Relaxed structures from a DFT study of an adatom of O on free-standing monolayer InSe

They can include metastable forms and reference structures, such as a clean host or a free molecule. Learned potentials proposed many of the starting structures, and made any amorphous part.

A slab (In72OSe72), relaxed in r2SCAN+rVV10:
145
Lattice="24.0428 0 0 -12.0214 20.8217 0 0 0 21" pbc="T T F"
Se 0.137 2.255 7.61
Se 19.898 2.254 7.606
Se 8.019 2.312 7.829
Se 12.019 2.312 7.828
Se -2.003 5.826 7.819
Se 2.016 5.775 7.843
Se 6.019 5.787 7.826
Se 10.019 5.785 7.835
Se 14.018 5.787 7.825
Se 18.021 5.775 7.841
Se -4.008 9.247 7.836
Se 0.003 9.247 7.836
Se 4.012 9.254 7.835
Se 8.017 9.26 7.833
Se 12.02 9.26 7.833
Se 16.026 9.254 7.834
Se -6.01 12.721 7.833
Se -2.003 12.718 7.834
Se 2.005 12.721 7.833
Se 6.015 12.732 7.836
Se 10.019 12.733 7.834
Se 14.023 12.732 7.836
Se -8.013 16.195 7.835
Se -4.006 16.19 7.834
Se 0 16.19 7.834
Se 4.007 16.195 7.833
Se 8.02 16.208 7.829
Se 12.017 16.208 7.829
Se -10.018 19.665 7.844
Se -6.003 19.661 7.826
Se -2.003 19.663 7.835
Se 1.997 19.661 7.825
Se 6.012 19.665 7.844
Se 4.015 2.318 7.864
Se 16.023 2.318 7.862
Se 10.018 19.71 7.882
In 22.037 3.351 8.613
In 8.014 -0.001 9.108
In 12.023 -0.001 9.108
In 0.015 0.075 9.111
In 20.022 0.076 9.111
In 1.968 3.448 9.101
In 18.069 3.448 9.1
In 6.027 3.478 9.111
In 10.019 3.468 9.108
In 14.011 3.478 9.11
In 0.025 6.937 9.113
In 4.024 6.941 9.109
In 8.017 6.947 9.108
In 12.02 6.946 9.108
In 16.014 6.94 9.108
In 20.012 6.938 9.112
In -2.003 10.406 9.109
In 2.008 10.411 9.109
In 6.015 10.418 9.109
In 10.019 10.42 9.109
In 14.022 10.418 9.108
In 18.029 10.411 9.108
In -8.013 13.884 9.109
In -4.006 13.877 9.109
In 0.001 13.878 9.109
In 4.007 13.884 9.109
In 8.018 13.897 9.108
In 12.019 13.897 9.108
In -2.003 17.349 9.109
In -10.018 17.355 9.11
In -6.009 17.352 9.108
In 2.004 17.352 9.108
In 6.013 17.355 9.109
In 10.018 17.37 9.111
In -8.007 20.808 9.11
In 4.001 20.808 9.109
O 22.03 2.702 10.5
In 8.014 -0.001 11.893
In 12.023 -0.001 11.893
In 0.015 0.074 11.891
In 20.022 0.076 11.89
In 1.969 3.448 11.901
In 18.069 3.448 11.9
In 6.027 3.478 11.891
In 10.019 3.468 11.893
In 14.011 3.478 11.89
In 0.025 6.938 11.889
In 4.024 6.941 11.893
In 8.017 6.947 11.893
In 12.02 6.947 11.893
In 16.014 6.941 11.892
In 20.012 6.938 11.889
In -2.002 10.406 11.893
In 2.008 10.411 11.894
In 6.015 10.418 11.894
In 10.019 10.421 11.893
In 14.022 10.418 11.894
In 18.029 10.411 11.893
In -8.012 13.884 11.894
In -4.006 13.877 11.894
In 0.001 13.877 11.894
In 4.007 13.884 11.893
In 8.018 13.897 11.894
In 12.019 13.897 11.895
In -2.003 17.348 11.893
In -10.019 17.354 11.893
In -6.009 17.352 11.894
In 2.004 17.351 11.894
In 6.013 17.354 11.892
In 10.018 17.369 11.892
In -8.007 20.808 11.892
In 4.001 20.808 11.891
In 22.038 3.35 12.387
Se 4.015 2.318 13.138
Se 16.023 2.318 13.137
Se 10.018 19.71 13.12
Se 8.019 2.312 13.172
Se 12.019 2.312 13.172
Se -2.003 5.826 13.182
Se 2.016 5.775 13.159
Se 6.019 5.787 13.176
Se 10.019 5.785 13.166
Se 14.018 5.787 13.175
Se 18.021 5.775 13.158
Se -4.008 9.247 13.166
Se 0.003 9.247 13.167
Se 4.012 9.254 13.167
Se 8.017 9.26 13.169
Se 12.02 9.26 13.169
Se 16.026 9.254 13.167
Se -6.01 12.721 13.17
Se -2.003 12.717 13.169
Se 2.005 12.721 13.17
Se 6.015 12.732 13.167
Se 10.019 12.733 13.168
Se 14.023 12.732 13.167
Se -8.013 16.195 13.169
Se -4.006 16.19 13.168
Se 0 16.19 13.168
Se 4.007 16.195 13.168
Se 8.02 16.208 13.173
Se 12.017 16.208 13.174
Se -10.018 19.665 13.158
Se -6.003 19.661 13.176
Se -2.003 19.663 13.166
Se 1.997 19.661 13.175
Se 6.012 19.665 13.157
Se 0.138 2.255 13.392
Se 19.898 2.254 13.394

A slab (In72OSe72), relaxed in HSE06:
145
Lattice="24.2335 0 0 -12.1167 20.9868 0 0 0 21" pbc="T T F"
Se 0.131 2.271 7.627
Se 20.064 2.272 7.627
Se 8.081 2.328 7.844
Se 12.113 2.328 7.844
Se 6.064 5.83 7.841
Se 10.097 5.829 7.849
Se 14.13 5.83 7.841
Se -2.019 5.884 7.795
Se 4.042 9.325 7.847
Se 8.079 9.33 7.847
Se 12.115 9.33 7.847
Se 16.152 9.325 7.847
Se -6.059 12.82 7.846
Se -2.02 12.818 7.847
Se 2.02 12.82 7.846
Se 6.061 12.829 7.849
Se 10.097 12.83 7.847
Se 14.134 12.829 7.849
Se -8.077 16.321 7.847
Se -4.039 16.316 7.848
Se -0.001 16.316 7.847
Se 4.038 16.321 7.846
Se 8.082 16.332 7.843
Se 12.113 16.332 7.843
Se -6.052 19.815 7.841
Se -2.02 19.816 7.848
Se 2.013 19.815 7.841
Se 4.046 2.332 7.87
Se 16.149 2.332 7.87
Se 2.027 5.818 7.862
Se 18.168 5.818 7.861
Se -4.041 9.319 7.852
Se 0.002 9.32 7.852
Se -10.098 19.819 7.858
Se 6.059 19.819 7.858
Se 10.097 19.858 7.89
In 22.214 3.402 8.592
In 0.012 0.067 9.101
In 20.182 0.066 9.1
In 1.988 3.471 9.093
In 6.071 3.501 9.103
In 10.097 3.494 9.1
In 14.124 3.501 9.102
In 18.207 3.471 9.093
In 0.012 6.988 9.103
In 4.052 6.994 9.102
In 8.079 6.998 9.1
In 12.115 6.998 9.1
In 16.142 6.994 9.101
In 20.182 6.988 9.103
In -2.02 10.489 9.102
In 2.024 10.492 9.101
In 6.061 10.496 9.1
In 10.097 10.499 9.101
In 14.133 10.496 9.1
In 18.171 10.491 9.101
In -8.077 13.991 9.101
In -4.039 13.986 9.101
In 0 13.986 9.101
In 4.038 13.991 9.101
In 8.08 14.002 9.1
In 12.114 14.002 9.1
In -10.098 17.489 9.101
In -6.058 17.486 9.1
In -2.02 17.484 9.101
In 2.019 17.486 9.1
In 6.059 17.489 9.101
In 10.097 17.502 9.102
In -8.071 20.973 9.102
In -4.039 20.983 9.1
In 0 20.983 9.1
In 4.032 20.974 9.101
O 22.215 2.873 10.5
In 0.012 0.066 11.899
In 20.182 0.066 11.899
In 1.987 3.471 11.907
In 6.071 3.501 11.898
In 10.097 3.494 11.9
In 14.124 3.501 11.897
In 18.207 3.471 11.907
In 0.012 6.988 11.898
In 4.052 6.994 11.899
In 8.08 6.998 11.9
In 12.115 6.998 11.9
In 16.142 6.994 11.899
In 20.182 6.988 11.898
In -2.02 10.489 11.9
In 2.024 10.492 11.9
In 6.061 10.496 11.9
In 10.097 10.499 11.9
In 14.133 10.496 11.9
In 18.171 10.491 11.9
In -8.078 13.991 11.9
In -4.039 13.986 11.9
In 0 13.986 11.9
In 4.038 13.992 11.9
In 8.08 14.002 11.9
In 12.114 14.002 11.9
In -10.098 17.489 11.898
In -6.058 17.486 11.9
In -2.02 17.484 11.899
In 2.019 17.486 11.9
In 6.059 17.489 11.898
In 10.097 17.501 11.898
In -8.071 20.974 11.898
In -4.039 20.983 11.9
In 0 20.983 11.899
In 4.032 20.974 11.898
In 22.214 3.402 12.408
Se 4.046 2.332 13.13
Se 16.148 2.332 13.129
Se 2.027 5.818 13.139
Se 18.168 5.818 13.139
Se -4.041 9.319 13.149
Se 0.002 9.319 13.149
Se -10.098 19.819 13.142
Se 6.059 19.819 13.141
Se 10.097 19.857 13.11
Se 8.081 2.328 13.156
Se 12.113 2.328 13.156
Se 6.064 5.83 13.159
Se 10.097 5.828 13.151
Se 14.13 5.83 13.159
Se -2.019 5.884 13.205
Se 4.042 9.325 13.153
Se 8.08 9.33 13.153
Se 12.115 9.33 13.153
Se 16.152 9.325 13.153
Se -6.059 12.821 13.154
Se -2.02 12.818 13.154
Se 2.02 12.821 13.154
Se 6.061 12.829 13.151
Se 10.097 12.83 13.153
Se 14.133 12.829 13.151
Se -8.077 16.321 13.154
Se -4.038 16.316 13.153
Se -0.001 16.316 13.153
Se 4.038 16.321 13.153
Se 8.081 16.332 13.156
Se 12.113 16.332 13.156
Se -6.052 19.815 13.159
Se -2.02 19.816 13.152
Se 2.013 19.815 13.159
Se 0.131 2.271 13.373
Se 20.063 2.271 13.372

A slab (In72OSe72, charge +2), relaxed in HSE06:
145
Lattice="24.2335 0 0 -12.1167 20.9868 0 0 0 21" pbc="T T F"
Se 8.008 16.257 7.449
Se 5.966 19.793 7.448
Se 20.175 2.395 7.497
Se 6.03 12.794 7.547
Se 3.999 16.3 7.546
Se 12.162 16.274 7.499
Se 9.9 19.707 7.503
Se 1.978 19.811 7.547
Se 4.052 2.339 7.635
Se 8.08 2.336 7.596
Se 12.108 2.332 7.573
Se 16.142 2.334 7.569
Se 0.004 2.478 7.583
Se -2.025 5.816 7.643
Se 2.02 5.815 7.638
Se 6.063 5.829 7.596
Se 10.099 5.831 7.582
Se 14.133 5.834 7.576
Se 18.164 5.848 7.577
Se -4.044 9.326 7.591
Se -0.012 9.309 7.598
Se 4.024 9.317 7.58
Se 8.073 9.32 7.573
Se 12.119 9.323 7.576
Se 16.155 9.328 7.589
Se -6.062 12.822 7.593
Se -2.038 12.815 7.592
Se 1.992 12.804 7.572
Se 10.093 12.813 7.57
Se 14.146 12.807 7.578
Se -8.093 16.326 7.646
Se -4.061 16.322 7.599
Se -0.032 16.31 7.573
Se -9.969 19.751 7.585
Se -6.072 19.829 7.64
Se -2.036 19.813 7.581
In 12.062 20.956 7.838
In 19.989 0.077 8.701
In 10.061 17.273 8.702
In 6.027 17.471 8.748
In 12.1 0.002 8.829
In 10.111 3.509 8.844
In 14.117 3.507 8.827
In 18.134 3.528 8.817
In 8.094 7.002 8.844
In 12.117 6.996 8.839
In 16.137 7.002 8.844
In 2.009 10.486 8.845
In 6.052 10.478 8.828
In 10.096 10.472 8.828
In 14.132 10.474 8.845
In 12.122 13.941 8.819
In -0.016 13.982 8.838
In 4.016 13.968 8.81
In 8.04 13.953 8.792
In -2.031 17.484 8.846
In 1.987 17.481 8.81
In 3.986 20.973 8.791
In 8.106 0.013 8.858
In 4.111 0.056 8.925
In 2.104 3.533 8.923
In 6.108 3.527 8.872
In 22.117 3.506 8.88
In -0.002 7.009 8.88
In 4.064 7.014 8.856
In 20.162 7.015 8.855
In -2.028 10.491 8.854
In 18.169 10.49 8.852
In -4.045 13.985 8.855
In 16.156 13.954 8.858
In 14.095 17.401 8.882
In -6.047 17.481 8.882
In 19.959 0.087 11.484
In 10.055 17.241 11.486
In 12.125 0.004 11.63
In 10.125 3.513 11.646
In 14.126 3.506 11.628
In 18.144 3.516 11.628
In 8.105 7.012 11.646
In 12.123 7 11.641
In 16.142 6.998 11.646
In 2.017 10.498 11.648
In 6.065 10.499 11.63
In 10.099 10.48 11.629
In 14.131 10.48 11.647
In -0.007 13.987 11.638
In 4.025 13.978 11.609
In 8.048 13.968 11.6
In 12.117 13.954 11.63
In -2.017 17.484 11.649
In 2.001 17.483 11.609
In 6.037 17.477 11.554
In 4.004 20.973 11.599
In 8.146 0.016 11.656
In 4.172 0.057 11.723
In 6.131 3.54 11.677
In 22.135 3.491 11.684
In 2.136 3.585 11.721
In 0.005 7.02 11.673
In 4.087 7.047 11.655
In 20.167 7.013 11.654
In -2.026 10.496 11.655
In 18.171 10.491 11.654
In -4.04 13.985 11.656
In 16.157 13.959 11.657
In 14.091 17.424 11.687
In -6.035 17.481 11.676
Se 10.256 19.913 11.844
Se 4.046 16.327 12.838
Se 8.115 2.34 12.923
Se 12.13 2.327 12.896
Se 16.153 2.312 12.862
Se 20.159 2.277 12.909
Se -2.032 5.821 12.9
Se 10.11 5.837 12.905
Se 14.135 5.824 12.9
Se 18.166 5.819 12.905
Se 2.06 5.9 12.933
Se 6.083 5.858 12.923
Se -4.043 9.327 12.917
Se -0.003 9.338 12.921
Se 8.08 9.341 12.896
Se 12.111 9.33 12.901
Se 16.151 9.325 12.905
Se 4.05 9.359 12.91
Se -6.06 12.822 12.918
Se -2.021 12.824 12.907
Se 2.018 12.831 12.891
Se 6.05 12.833 12.878
Se 10.078 12.833 12.863
Se 14.122 12.822 12.907
Se -8.092 16.317 12.903
Se -4.032 16.315 12.923
Se 0.004 16.319 12.891
Se 8.046 16.325 12.856
Se 12.051 16.319 12.911
Se -5.977 19.821 12.935
Se -1.986 19.815 12.911
Se 2.022 19.81 12.877
Se 6.045 19.793 12.855
Se 4.097 2.366 12.976
Se 0.05 2.691 13.171
Se -9.762 19.685 13.174
In 0.361 0.209 13.293
O 10.73 20.188 13.552

A slab (In72OSe72, charge +1, net moment 1 μB), relaxed in HSE06:
145
Lattice="24.2335 0 0 -12.1167 20.9868 0 0 0 21" pbc="T T F"
Se 12.108 2.335 7.645
Se 16.138 2.335 7.642
Se 14.122 5.84 7.645
Se 18.155 5.838 7.646
Se -4.042 9.34 7.643
Se 16.143 9.341 7.648
Se -6.053 12.829 7.645
Se -2.007 19.812 7.644
Se 2.024 19.814 7.637
Se 8.081 2.33 7.661
Se 20.163 2.33 7.652
Se -2.041 5.842 7.653
Se 6.07 5.821 7.685
Se 10.093 5.833 7.661
Se 0.005 9.333 7.66
Se 4.047 9.332 7.669
Se 8.08 9.33 7.673
Se 12.109 9.337 7.662
Se -2.008 12.823 7.653
Se 2.032 12.818 7.663
Se 6.069 12.827 7.672
Se 10.102 12.835 7.683
Se 14.127 12.838 7.67
Se -8.071 16.327 7.694
Se -4.022 16.314 7.656
Se 0.015 16.316 7.652
Se 4.053 16.32 7.665
Se 8.089 16.33 7.692
Se 12.116 16.335 7.718
Se -6.043 19.807 7.683
Se 6.059 19.818 7.662
Se 4.053 2.292 7.835
Se 2.016 5.83 7.825
Se -10.108 19.817 7.78
Se 10.109 19.833 7.758
Se -0.044 2.286 7.873
In 12.13 0 8.894
In 16.146 0.003 8.899
In 20.158 0.013 8.944
In 2.011 3.475 8.941
In 10.108 3.504 8.916
In 14.124 3.509 8.898
In 18.139 3.51 8.904
In 22.102 3.544 8.944
In -0.076 7.039 8.94
In 4.103 7.038 8.947
In 8.1 7.008 8.932
In 12.115 7.006 8.913
In 16.134 7.01 8.9
In 20.156 7.018 8.901
In -2.029 10.501 8.91
In 2.024 10.5 8.925
In 6.072 10.505 8.93
In 10.101 10.501 8.929
In 14.129 10.501 8.916
In 18.165 10.5 8.899
In -4.031 13.981 8.908
In 0.01 13.989 8.912
In 4.048 13.992 8.923
In 8.082 13.993 8.938
In 16.163 13.973 8.915
In -6.026 17.464 8.931
In -2 17.482 8.908
In 2.03 17.49 8.908
In 6.059 17.492 8.933
In -4.004 20.98 8.911
In 6.128 3.513 8.964
In 12.117 13.988 8.95
In 14.146 17.447 8.979
In 10.088 17.478 8.98
In -8.038 20.893 9.009
In 12.112 20.901 9.088
In 12.146 0.002 11.693
In 16.125 0.007 11.698
In 20.096 0.018 11.74
In 10.109 3.506 11.717
In 14.119 3.513 11.698
In 18.121 3.519 11.705
In 22.059 3.6 11.732
In -0.079 7.044 11.737
In 4.103 7.038 11.744
In 8.099 7.005 11.732
In 12.114 7.007 11.713
In 16.128 7.014 11.7
In 20.139 7.039 11.701
In -2.027 10.5 11.711
In 2.025 10.501 11.724
In 6.071 10.503 11.73
In 10.1 10.501 11.73
In 14.128 10.503 11.717
In 18.166 10.495 11.699
In -8.049 13.943 11.712
In -4.018 13.967 11.709
In 0.015 13.986 11.711
In 4.046 13.99 11.722
In 8.077 13.99 11.738
In -5.978 17.439 11.73
In -1.98 17.477 11.708
In 2.032 17.489 11.708
In 6.049 17.491 11.734
In -3.941 20.98 11.706
In 6.114 3.498 11.76
In 12.115 13.998 11.752
In -10.04 17.389 11.778
In 10.07 17.493 11.779
In -7.917 20.845 11.8
In 24.028 0.035 11.882
In 1.984 3.463 11.859
Se 4.051 2.274 12.931
Se 2.013 5.861 12.886
Se 8.11 2.312 12.995
Se 12.118 2.329 12.959
Se 16.122 2.338 12.958
Se 20.117 2.356 12.998
Se -0.148 2.455 12.958
Se 6.076 5.827 13.005
Se 10.105 5.829 12.98
Se 14.126 5.837 12.963
Se 18.144 5.849 12.957
Se -2.087 5.9 13.003
Se -4.051 9.348 12.967
Se 4.044 9.344 12.998
Se 8.08 9.329 12.987
Se 12.116 9.331 12.977
Se 16.15 9.337 12.961
Se -0.002 9.35 12.989
Se -6.032 12.805 12.974
Se -2 12.817 12.969
Se 2.027 12.822 12.976
Se 6.057 12.823 12.988
Se 10.095 12.826 12.995
Se 14.147 12.829 12.983
Se -7.985 16.254 12.994
Se -3.973 16.285 12.98
Se 0.026 16.312 12.967
Se 4.035 16.317 12.978
Se 8.053 16.311 13.005
Se 12.113 16.333 13.02
Se -5.871 19.76 13.021
Se -1.955 19.807 12.97
Se 2.019 19.818 12.967
Se 5.99 19.824 12.99
Se 9.92 19.81 13.062
Se -9.581 19.494 13.363
O -10.988 20.522 13.361

A slab (In72OSe72, charge +1, net moment 1 μB), relaxed in HSE06:
145
Lattice="24.2335 0 0 -12.1167 20.9868 0 0 0 21" pbc="T T F"
Se 12.123 2.331 7.636
Se 16.147 2.337 7.644
Se 14.128 5.84 7.647
Se 18.162 5.841 7.645
Se -4.041 9.337 7.644
Se 16.144 9.342 7.649
Se -6.055 12.83 7.648
Se -1.994 19.801 7.631
Se 2.027 19.816 7.644
Se 20.176 2.337 7.664
Se -2.031 5.837 7.66
Se 1.996 5.812 7.71
Se 10.102 5.845 7.658
Se 0.003 9.321 7.672
Se 4.037 9.334 7.67
Se 8.078 9.347 7.667
Se 12.11 9.345 7.664
Se -2.009 12.82 7.655
Se 2.03 12.822 7.665
Se 6.067 12.828 7.679
Se 10.101 12.842 7.687
Se 14.125 12.841 7.673
Se -8.081 16.329 7.695
Se -4.024 16.313 7.659
Se 0.017 16.313 7.655
Se 4.055 16.322 7.669
Se 8.092 16.336 7.698
Se 12.113 16.339 7.719
Se -6.06 19.799 7.691
Se 6.061 19.82 7.662
Se -0.034 2.297 7.768
Se 8.09 2.322 7.77
Se 6.048 5.845 7.799
Se -10.127 19.824 7.79
Se 10.118 19.845 7.775
Se 3.997 2.295 7.855
In 16.156 0.006 8.902
In 20.16 0.021 8.948
In 6.057 3.489 8.918
In 10.165 3.529 8.918
In 14.141 3.509 8.899
In 18.155 3.514 8.906
In 22.155 3.525 8.944
In -0.039 7.005 8.942
In 8.133 7.045 8.936
In 12.133 7.018 8.914
In 16.149 7.011 8.901
In 20.174 7.01 8.902
In -6.062 10.497 8.901
In -2.027 10.492 8.912
In 2.011 10.502 8.928
In 6.056 10.504 8.933
In 10.103 10.513 8.932
In 14.136 10.506 8.919
In -8.071 13.975 8.917
In -4.03 13.974 8.91
In 0.007 13.984 8.914
In 4.043 13.995 8.926
In 8.079 14.002 8.943
In -6.035 17.449 8.934
In -1.998 17.471 8.908
In 2.032 17.488 8.911
In 6.061 17.499 8.937
In -4.001 20.91 8.912
In 0.018 20.984 8.895
In 1.933 3.517 9.009
In 3.973 7.04 8.952
In 12.117 13.997 8.954
In 10.092 17.492 8.987
In 14.136 17.457 8.984
In -8.065 20.893 9.014
In 12.108 20.981 9.089
In 12.151 -0.001 11.694
In 16.137 0.01 11.701
In 20.102 0.025 11.742
In 10.165 3.532 11.713
In 14.135 3.513 11.7
In 18.136 3.523 11.706
In 22.111 3.584 11.738
In -0.043 7.012 11.744
In 3.97 7.042 11.747
In 8.129 7.04 11.731
In 12.132 7.019 11.715
In 16.142 7.015 11.701
In 20.156 7.032 11.702
In -2.025 10.491 11.713
In 2.011 10.504 11.729
In 6.055 10.503 11.733
In 10.102 10.511 11.733
In 14.134 10.506 11.719
In 18.172 10.492 11.7
In -8.049 13.942 11.714
In -4.017 13.96 11.71
In 0.011 13.981 11.713
In 4.041 13.993 11.726
In 8.075 13.999 11.742
In -5.987 17.424 11.732
In -1.978 17.466 11.711
In 2.035 17.487 11.71
In 6.053 17.498 11.738
In -3.935 20.907 11.702
In 1.904 3.509 11.804
In 6.034 3.47 11.82
In 12.116 14.004 11.755
In 14.187 17.388 11.782
In 10.076 17.508 11.783
In -7.939 20.846 11.807
In 24.034 0.117 11.894
Se 3.993 2.273 12.931
Se 8.115 2.305 12.883
Se 6.051 5.848 12.895
Se 12.131 2.325 12.97
Se 16.131 2.341 12.96
Se 20.129 2.364 12.99
Se 10.113 5.84 12.986
Se 14.132 5.837 12.964
Se -2.079 5.897 13
Se 1.991 5.852 13.016
Se 18.15 5.852 12.96
Se -4.051 9.345 12.97
Se -0.005 9.34 12.984
Se 4.034 9.348 13.004
Se 8.077 9.343 12.998
Se 12.117 9.338 12.98
Se 16.152 9.337 12.964
Se -6.033 12.804 12.976
Se -2.001 12.813 12.972
Se 2.025 12.826 12.981
Se 6.055 12.824 12.989
Se 10.094 12.831 12.998
Se 14.146 12.83 12.985
Se -7.991 16.251 13.002
Se -3.974 16.283 12.981
Se 0.028 16.31 12.97
Se 4.037 16.32 12.981
Se 8.057 16.319 13.009
Se 12.111 16.332 13.028
Se -5.885 19.752 13.021
Se -1.941 19.797 12.984
Se 2.022 19.82 12.965
Se 5.995 19.827 12.996
Se -0.145 2.478 13.071
Se 9.936 19.826 13.051
Se -9.592 19.491 13.369
O -10.991 20.524 13.361

A slab (In72OSe72), relaxed in HSE06:
145
Lattice="24.2335 0 0 -12.1167 20.9868 0 0 0 21" pbc="T T F"
Se 12.103 2.339 7.635
Se 16.143 2.34 7.632
Se -2.019 5.832 7.648
Se 14.122 5.841 7.634
Se 18.164 5.84 7.632
Se -4.035 9.332 7.629
Se 16.145 9.34 7.635
Se -6.049 12.826 7.63
Se -2.006 12.82 7.641
Se -4.027 16.318 7.643
Se 0.013 16.319 7.641
Se -2.014 19.816 7.63
Se 2.02 19.819 7.629
Se 6.058 19.823 7.648
Se 4.024 2.319 7.712
Se 8.062 2.338 7.658
Se 20.183 2.341 7.652
Se 2.017 5.808 7.688
Se 6.05 5.821 7.675
Se 10.085 5.836 7.651
Se 0.009 9.316 7.657
Se 4.044 9.319 7.663
Se 8.078 9.331 7.664
Se 12.107 9.339 7.651
Se 2.033 12.82 7.65
Se 6.071 12.829 7.664
Se 10.104 12.841 7.677
Se 14.125 12.839 7.659
Se -8.075 16.33 7.679
Se 4.056 16.325 7.657
Se 8.097 16.34 7.689
Se 12.123 16.346 7.714
Se -6.06 19.819 7.678
Se -0.011 2.3 7.766
Se -10.112 19.832 7.783
Se 10.122 19.849 7.767
In 8.097 0.001 8.896
In 12.12 0.003 8.881
In 16.148 0.008 8.886
In 20.162 0.025 8.931
In 6.053 3.495 8.94
In 10.09 3.503 8.901
In 14.124 3.507 8.885
In 18.157 3.511 8.891
In 22.179 3.518 8.932
In -0.006 6.989 8.922
In 4.035 6.993 8.928
In 8.072 6.998 8.917
In 12.107 7.004 8.899
In 16.144 7.005 8.885
In 20.187 7.002 8.886
In -6.057 10.492 8.882
In -2.016 10.487 8.895
In 2.025 10.491 8.91
In 6.059 10.496 8.917
In 10.095 10.502 8.917
In 14.13 10.501 8.902
In -8.067 13.978 8.896
In -4.028 13.983 8.892
In 0.011 13.987 8.897
In 4.047 13.992 8.91
In 8.081 14.001 8.929
In 12.12 14.002 8.942
In -6.036 17.479 8.914
In -2.005 17.488 8.892
In 2.028 17.493 8.895
In 6.063 17.501 8.923
In 4.065 -0.002 8.975
In 2.014 3.495 8.977
In -10.08 17.472 8.977
In 10.099 17.498 8.979
In -12.108 20.985 9.077
In 8.146 -0.001 11.691
In 12.13 0.005 11.68
In 16.124 0.012 11.685
In 20.095 0.03 11.723
In 6.043 3.487 11.741
In 10.089 3.504 11.7
In 14.118 3.511 11.684
In 18.139 3.521 11.69
In 22.142 3.572 11.724
In -0.009 6.997 11.723
In 4.035 6.996 11.727
In 8.071 6.996 11.716
In 12.106 7.004 11.698
In 16.137 7.008 11.684
In 20.171 7.021 11.684
In -6.054 10.483 11.68
In -2.014 10.486 11.694
In 2.025 10.493 11.709
In 6.058 10.496 11.716
In 10.096 10.504 11.717
In 14.129 10.5 11.701
In -8.04 13.934 11.691
In -4.015 13.969 11.692
In 0.015 13.985 11.695
In 4.045 13.991 11.709
In 8.078 13.999 11.728
In 12.122 14.014 11.743
In -5.99 17.452 11.71
In -1.987 17.483 11.692
In 2.03 17.492 11.694
In 6.054 17.5 11.724
In 1.989 3.496 11.773
In -10.007 17.397 11.773
In 10.086 17.521 11.775
In -7.952 20.962 11.772
In 24.046 0.11 11.883
Se 12.111 2.333 12.941
Se 16.127 2.344 12.941
Se 14.126 5.838 12.944
Se 18.153 5.852 12.94
Se -4.043 9.338 12.949
Se 16.154 9.335 12.942
Se -1.999 12.814 12.95
Se 0.021 16.315 12.949
Se 2.01 19.823 12.949
Se 4.027 2.315 13.009
Se 8.086 2.322 12.963
Se 20.137 2.367 12.971
Se -0.099 2.477 13.034
Se 2.015 5.848 12.991
Se 6.056 5.828 12.979
Se 10.096 5.832 12.96
Se -2.061 5.892 12.978
Se 0.002 9.335 12.961
Se 4.041 9.332 12.972
Se 8.078 9.33 12.968
Se 12.116 9.332 12.96
Se -6.024 12.794 12.954
Se 2.027 12.824 12.961
Se 6.058 12.825 12.972
Se 10.1 12.833 12.979
Se 14.152 12.827 12.964
Se -7.968 16.23 12.983
Se -3.98 16.291 12.96
Se 4.036 16.322 12.962
Se 8.062 16.323 12.992
Se 12.13 16.347 13.01
Se -5.923 19.777 12.983
Se -1.974 19.811 12.954
Se 5.985 19.831 12.978
Se 9.923 19.839 13.035
Se -9.562 19.516 13.326
O -11.074 20.379 13.371
